Relaxed point defects in CaPt3Ge (P4/nmm)

Each is one defect in a periodic cell, named by the atoms that it adds and removes. Nearby atoms may have rearranged, and its site needn't be the most stable one. Unless it was free, the lattice is the bulk crystal's, which may come from another functional.

One interstitial H atom (Ca8Ge8HPt24), relaxed in r2SCAN with the lattice free:
41
Lattice="-5.7013 -5.7032 -5.6798 -5.7013 5.7014 -5.6779 5.7013 5.7014 -5.6779" pbc="T T T"
Pt -5.699 5.664 -14.219
Ge -4.272 7.06 -12.766
Pt -7.117 4.239 -12.31
Pt -1.427 4.239 -12.31
Pt -1.416 9.95 -12.297
Ca -7.124 1.39 -11.381
Ca -1.42 1.39 -11.381
Ca -4.272 4.234 -11.378
Ca -1.418 7.096 -11.379
Pt -9.973 1.379 -10.461
Pt -4.272 7.087 -10.451
Pt -4.272 1.395 -10.45
Ge -7.105 4.251 -9.994
Ge -1.438 4.251 -9.994
Ge -1.417 9.943 -9.981
Pt -8.546 -0.037 -8.541
Pt -5.699 -0.034 -8.54
Pt -2.845 -0.034 -8.54
Pt -8.539 2.819 -8.54
Pt -5.709 2.81 -8.539
Pt -2.834 2.81 -8.539
Pt -0.004 2.819 -8.54
H 1.43 3.947 -8.547
Pt -5.695 5.668 -8.539
Pt -2.849 5.668 -8.539
Pt -0.014 5.691 -8.541
Pt -2.847 8.519 -8.54
Pt 0.002 8.511 -8.543
Ge -4.272 1.396 -7.102
Ge -4.272 7.09 -7.097
Ge 1.43 7.099 -7.087
Pt -1.426 4.249 -6.619
Ca -4.272 -1.46 -5.792
Ca -1.424 1.395 -5.701
Ca -4.272 4.242 -5.701
Ca 1.43 4.243 -5.611
Pt -4.272 1.391 -4.783
Ge -1.425 4.241 -4.303
Pt -2.828 -0.01 -2.863
Pt -2.844 2.809 -2.865
Pt 0.005 2.817 -2.862
